Relaxed crystal structures

Sn(PO4)F (Pnma), relaxed in r2SCAN+rVV10:
{"group": "Pnma", "cell": {"a": 7.701, "b": 6.392, "c": 7.117}, "sites": [["Sn", "4c", 0.1234, 0.25, 0.2528], ["P", "4c", 0.3756, 0.25, 0.6357], ["O", "4c", 0.0408, 0.25, 0.9857], ["O", "4c", 0.2103, 0.25, 0.5165], ["O", "8d", 0.1236, 0.5603, 0.2668], ["F", "4c", 0.3729, 0.25, 0.152]]}

(NO)(PF6) (R3), relaxed in r2SCAN+rVV10:
{"group": "R3", "cell": {"a": 6.754, "c": 7.84}, "sites": [["P", "3a", 0, 0, 0], ["N", "3a", 0, 0, 0.4406], ["O", "3a", 0, 0, 0.5763], ["F", "9b", 0.154, -0.0659, 0.1196], ["F", "9b", -0.1544, 0.0649, -0.1186]]}

(NO)(PF6) (P1), relaxed in r2SCAN+rVV10:
{"group": "P1", "cell": {"a": 4.721, "b": 4.765, "c": 4.826, "alpha": 90.16, "beta": 104.18, "gamma": 103.76}, "sites": [["P", "1a", 0, 0, 0], ["N", "1a", 0.6338, 0.4645, 0.4881], ["O", "1a", 0.4395, 0.5262, 0.5184], ["F", "1a", 0.2962, -0.0657, 0.2101], ["F", "1a", 0.2031, 0.2935, -0.0825], ["F", "1a", -0.0557, 0.1725, 0.2593], ["F", "1a", -0.2995, 0.0625, -0.215], ["F", "1a", -0.2075, -0.2984, 0.0761], ["F", "1a", 0.0516, -0.1786, -0.2641]]}

(OF2)(PF5) (Pm), relaxed in r2SCAN+rVV10:
{"group": "Pm", "cell": {"a": 4.612, "b": 5.607, "c": 4.868, "beta": 103.21}, "sites": [["P", "1a", 0, 0, 0], ["O", "1b", 0.1936, 0.5, 0.5626], ["F", "1a", 0.2067, 0, 0.3076], ["F", "1a", 0.2799, 0, 0.8768], ["F", "1a", 0.7974, 0, 0.6899], ["F", "1b", 0.31, 0.5, 0.8561], ["F", "1b", 0.4469, 0.5, 0.4503], ["F", "2c", 0.858, 0.2373, 0.0626]]}

(OF2)(PF5) (Pm), relaxed in PBE0:
{"group": "Pm", "cell": {"a": 5.178, "b": 6.681, "c": 5.439, "beta": 104.39}, "sites": [["P", "1a", 0, 0, 0], ["O", "1b", 0.1709, 0.5, 0.5483], ["F", "1a", 0.1833, 0, 0.279], ["F", "1a", 0.2494, 0, 0.8942], ["F", "1a", 0.8167, 0, 0.721], ["F", "1b", 0.2825, 0.5, 0.8072], ["F", "1b", 0.3887, 0.5, 0.4451], ["F", "2c", 0.8756, 0.1997, 0.0528]]}

(OF2)(PF5) (P-1), relaxed in r2SCAN+rVV10:
{"group": "P-1", "cell": {"a": 5.354, "b": 7.631, "c": 5.89, "alpha": 89.09, "beta": 90.63, "gamma": 89.59}, "sites": [["P", "2i", 0.2491, 0.0936, 0.2482], ["O", "2i", 0.2602, 0.4693, 0.8705], ["F", "2i", 0.2512, -0.1083, 0.2527], ["F", "2i", 0.0032, 0.1992, 0.242], ["F", "2i", 0.4932, 0.1988, 0.2493], ["F", "2i", 0.2506, 0.0915, -0.0216], ["F", "2i", 0.2475, 0.0924, 0.5178], ["F", "2i", 0.0384, 0.4199, 0.7608], ["F", "2i", 0.4474, 0.4208, 0.719]]}

Na2(H2O2)(PF6)2 (P-1), relaxed in r2SCAN+rVV10:
{"group": "P-1", "cell": {"a": 4.867, "b": 5.376, "c": 8.924, "alpha": 77.04, "beta": 94.2, "gamma": 89.94}, "sites": [["Na", "2i", 0.2746, 0.1395, 0.1983], ["P", "2i", 0.7841, 0.6316, 0.2134], ["O", "2i", 0.3651, -0.0174, 0.4634], ["H", "2i", 0.3495, 0.7988, 0.4988], ["F", "2i", 0.657, 0.537, 0.3777], ["F", "2i", 0.9106, 0.7275, 0.0476], ["F", "2i", 0.9221, 0.8705, 0.2703], ["F", "2i", 0.6464, 0.3922, 0.155], ["F", "2i", 0.509, 0.8022, 0.1478], ["F", "2i", 0.0588, 0.4612, 0.2767]]}

POF3 (P-3m1), relaxed in r2SCAN+rVV10:
{"group": "P-3m1", "cell": {"a": 5.224, "c": 5.894}, "sites": [["P", "2d", "1/3", "2/3", 0.3146], ["O", "2d", "1/3", "2/3", 0.5604], ["F", "6i", 0.1826, 0.3652, 0.1993]]}

(OF2)(PF5) (Pmn21), relaxed in r2SCAN+rVV10:
{"group": "Pmn2_1", "cell": {"a": 5.333, "b": 7.556, "c": 5.915}, "sites": [["P", "2a", 0, 0.0948, 0.25], ["O", "2a", 0, 0.4737, 0.9295], ["F", "2a", 0, -0.1088, 0.2623], ["F", "4b", 0.2467, 0.2001, 0.2433], ["F", "2a", 0, 0.0834, -0.0184], ["F", "2a", 0, 0.1039, 0.5184], ["F", "4b", 0.2069, 0.4214, 0.7996]]}

(OF2)(PF5) (P-1), relaxed in r2SCAN+rVV10:
{"group": "P-1", "cell": {"a": 5.309, "b": 14.818, "c": 5.947, "alpha": 89.43, "beta": 88.99, "gamma": 87.85}, "sites": [["P", "2i", -0.0103, 0.1073, 0.7501], ["P", "2i", 0.4846, 0.2089, 0.2503], ["O", "2i", 0.4046, 0.4029, 0.9218], ["O", "2i", -0.164, 0.4344, 0.4154], ["F", "2i", -0.0219, 0.2112, 0.7526], ["F", "2i", 0.2448, 0.0549, 0.7469], ["F", "2i", -0.2535, 0.0545, 0.7502], ["F", "2i", -0.0073, 0.1095, 0.482], ["F", "2i", -0.0131, 0.1054, 0.0181], ["F", "2i", 0.4853, 0.1053, 0.2622], ["F", "2i", 0.2363, 0.2661, 0.2583], ["F", "2i", 0.7346, 0.2578, 0.2296], ["F", "2i", 0.4701, 0.2049, -0.0163], ["F", "2i", 0.4974, 0.2125, 0.5168], ["F", "2i", 0.2478, 0.3725, 0.7536], ["F", "2i", 0.6485, 0.3897, 0.8307], ["F", "2i", -0.0281, 0.4443, 0.2129], ["F", "2i", -0.4155, 0.4309, 0.3474]]}

(NO)(PF6) (P212121), relaxed in r2SCAN+rVV10:
{"group": "P2_12_12_1", "cell": {"a": 7.704, "b": 7.539, "c": 7.235}, "sites": [["P", "4a", 0.0037, -0.0019, -0.0045], ["N", "4a", 0.4432, 0.4318, 0.5273], ["O", "4a", 0.5353, 0.5366, 0.5086], ["F", "4a", 0.158, -0.056, 0.1343], ["F", "4a", 0.1134, 0.1644, -0.0779], ["F", "4a", -0.0817, 0.1218, 0.1563], ["F", "4a", -0.1562, 0.0512, -0.1395], ["F", "4a", -0.11, -0.1694, 0.0721], ["F", "4a", 0.0837, -0.1264, -0.1631]]}

(NO)(PF6) (P-1), relaxed in r2SCAN+rVV10:
{"group": "P-1", "cell": {"a": 4.75, "b": 4.752, "c": 9.616, "alpha": 90.96, "beta": 103.98, "gamma": 104}, "sites": [["P", "1a", 0, 0, 0], ["P", "1b", 0, 0, 0.5], ["N", "2i", 0.6109, 0.4622, 0.2379], ["O", "2i", 0.4279, 0.5344, 0.2591], ["F", "2i", 0.2979, -0.0525, 0.109], ["F", "2i", 0.2009, 0.3027, -0.0382], ["F", "2i", -0.0629, 0.1727, 0.1294], ["F", "2i", 0.293, -0.0723, 0.6041], ["F", "2i", 0.2111, 0.2899, 0.4603], ["F", "2i", -0.042, 0.1844, 0.6339]]}
